Relaxed crystal structures

TaNbB (Cmcm), relaxed in r2SCAN:
{"group": "Cmcm", "cell": {"a": 3.301, "b": 15.572, "c": 3.191}, "sites": [["Ta", "4c", 0, 0.1973, 0.25], ["Nb", "4c", 0, 0.4172, 0.25], ["B", "4c", 0, 0.0326, 0.25]]}

Ta2NiRh5 (Pbam), relaxed in r2SCAN:
{"group": "Pbam", "cell": {"a": 5.411, "b": 10.796, "c": 3.852}, "sites": [["Ta", "4g", 0.2453, 0.3757, 0], ["Ni", "2b", 0, 0, 0.5], ["Rh", "2d", 0, 0.5, 0.5], ["Rh", "4g", 0.2368, 0.1211, 0], ["Rh", "4h", 0.013, 0.7515, 0.5]]}

Ta2Ni3Rh3 (Pmmm), relaxed in r2SCAN:
{"group": "Pmmm", "cell": {"a": 3.792, "b": 3.798, "c": 7.376}, "sites": [["Ta", "2q", 0, 0, 0.2475], ["Ni", "1e", 0, 0.5, 0], ["Ni", "2t", 0.5, 0.5, 0.2462], ["Rh", "1b", 0.5, 0, 0], ["Rh", "1d", 0.5, 0, 0.5], ["Rh", "1g", 0, 0.5, 0.5]]}

Ta2Rh3Pd3 (Pmmm), relaxed in r2SCAN:
{"group": "Pmmm", "cell": {"a": 3.905, "b": 3.968, "c": 7.635}, "sites": [["Ta", "2q", 0, 0, 0.2558], ["Pd", "1e", 0, 0.5, 0], ["Pd", "2t", 0.5, 0.5, 0.251], ["Rh", "1b", 0.5, 0, 0], ["Rh", "1d", 0.5, 0, 0.5], ["Rh", "1g", 0, 0.5, 0.5]]}

TaRh2Pd (I4/mmm), relaxed in r2SCAN:
{"group": "I4/mmm", "cell": {"a": 3.971, "c": 7.498}, "sites": [["Rh", "4d", 0, 0.5, 0.25], ["Ta", "2a", 0, 0, 0], ["Pd", "2b", 0, 0, 0.5]]}

Ta2Ni3Rh3 (Amm2), relaxed in r2SCAN:
{"group": "Amm2", "cell": {"a": 4.316, "b": 5.389, "c": 9.146}, "sites": [["Ta", "2a", 0, 0, 0.3333], ["Ni", "2a", 0, 0, 0.8315], ["Rh", "4d", 0, 0.2455, 0.0739], ["Ta", "2b", 0.5, 0, 0.6648], ["Rh", "2b", 0.5, 0, 0.1604], ["Ni", "4e", 0.5, 0.2383, 0.9107]]}
